Relaxed structures: F-43m InP(110) on F-43m GaSb(110)

1 cell of InP(110) on 1 of GaSb(110), with [1-10] along [1-10]; the film is strained by +3.8% and +3.8% in the plane and −2.4% along its normal. The learned potential PET-MAD placed the film on the substrate, for up to three pairs of terminations. DFT then relaxed up to 6 Å on each side of the interface, with the rest of the substrate held and the rest of the film rigid, and the same atoms of each slab alone.

The interface (11 Ga, 11 In, 11 P and 11 Sb atoms), relaxed in r2SCAN+rVV10:
44
Lattice="4.3202 0 0 0 6.1097 0 0 0 57.6" pbc="T T F"
Sb 2.155 1.736 6.606
Ga 4.313 0.458 7.386
Ga 2.165 3.026 8.944
Sb 0.003 4.568 9.072
Ga 0.003 0.015 11.215
Sb 2.163 1.552 11.179
Ga 2.16 3.055 13.361
Sb 0 4.582 13.361
Ga 0 0 15.521
Sb 2.16 1.527 15.521
Ga 2.16 3.055 17.681
Sb 0 4.582 17.681
Ga 0 0 19.841
Sb 2.16 1.527 19.841
Ga 2.16 3.055 22.001
Sb 0 4.582 22.001
Sb 2.163 1.517 24.14
Ga 0.002 6.101 24.174
Ga 2.164 3.048 26.279
Sb 0.004 4.58 26.349
Sb 2.166 1.53 28.432
Ga 0.006 6.101 28.537
P 0.006 4.818 30.53
In 2.167 3.359 30.576
In 0.005 0.317 32.554
P 2.166 1.779 32.599
In 2.164 3.367 34.619
P 0.004 4.839 34.592
In 0.002 0.299 36.642
P 2.163 1.776 36.642
In 2.162 3.354 38.674
P 0.003 4.831 38.674
In 0.002 0.299 40.705
P 2.163 1.776 40.706
In 2.162 3.354 42.737
P 0.003 4.831 42.738
In 0.002 0.299 44.769
P 2.163 1.776 44.77
In 2.168 3.371 46.767
P 0.009 4.859 46.824
P 2.176 1.773 48.83
In 0.017 0.323 48.899
In 2.173 3.773 50.393
P 0.015 4.97 51.024

The strained slab of F-43m InP(110) alone (11 In and 11 P atoms), relaxed in r2SCAN+rVV10:
22
Lattice="4.3202 0 0 0 6.1097 0 0 0 34.56" pbc="T T F"
P 0.006 4.982 6.947
In 2.166 3.787 7.587
In 0.005 0.319 9.071
P 2.165 1.781 9.15
In 2.163 3.377 11.207
P 0.003 4.864 11.164
In 4.319 0.306 13.215
P 2.16 1.783 13.216
In 2.159 3.361 15.247
P 0 4.838 15.248
In 4.319 0.306 17.279
P 2.16 1.783 17.28
In 2.159 3.361 19.311
P 0 4.838 19.311
In 4.319 0.306 21.343
P 2.16 1.783 21.343
In 2.165 3.378 23.341
P 0.006 4.865 23.398
P 2.173 1.78 25.404
In 0.013 0.33 25.473
In 2.17 3.78 26.966
P 0.012 4.977 27.598
